Relaxed surfaces of CsMgAlTe3 (C2/c)

Miller indices refer to the conventional cell with roughly a = 12.4 Å, b = 12.4 Å, c = 23.8 Å, beta = 97.5°. A slab's termination, or an adsorbate's site, needn't be the most stable one. Unless it was free, the lattice is the bulk crystal's, which may come from another functional.

A (001) slab (8 Al, 8 Cs, 8 Mg and 24 Te atoms), relaxed in r2SCAN+rVV10:
48
Lattice="8.618 0 0 0 8.618 0 0 0 37.7739" pbc="T T F"
Te 8.612 1.061 8.137
Te 8.613 5.403 8.139
Cs 4.31 1.047 8.759
Cs 4.309 5.418 8.764
Al 8.615 3.232 9.663
Al 8.615 7.542 9.716
Te 2.218 3.232 11.069
Te 6.396 3.232 11.073
Te 2.203 7.542 11.155
Te 6.412 7.542 11.16
Mg 2.104 1.126 12.85
Mg 2.105 5.339 12.848
Mg 6.512 1.126 12.854
Mg 6.511 5.339 12.853
Te 4.306 1.01 14.545
Te 4.306 5.456 14.545
Te 0.001 0.993 14.632
Te 0.001 5.472 14.63
Al 4.306 3.233 15.916
Al 0.002 3.233 15.965
Cs 2.178 7.541 17.085
Cs 6.438 7.541 17.073
Te 2.169 3.233 17.513
Te 6.448 3.233 17.504
Te 4.324 7.539 20.27
Te 8.603 7.539 20.261
Cs 4.334 3.231 20.701
Cs 8.594 3.231 20.689
Al 2.152 7.539 21.809
Al 6.466 7.539 21.858
Te 2.153 1.161 23.142
Te 2.153 5.3 23.144
Te 6.466 1.144 23.228
Te 6.466 5.316 23.229
Mg 0.05 1.028 24.924
Mg 4.26 1.028 24.92
Mg 0.049 5.433 24.925
Mg 4.261 5.433 24.921
Te 4.36 3.23 26.614
Te 8.569 3.23 26.619
Te 4.376 7.54 26.7
Te 8.554 7.54 26.705
Al 2.157 3.23 28.058
Al 2.157 7.54 28.111
Cs 6.462 1.107 29.014
Cs 6.463 5.354 29.01
Te 2.16 1.093 29.637
Te 2.159 5.369 29.635
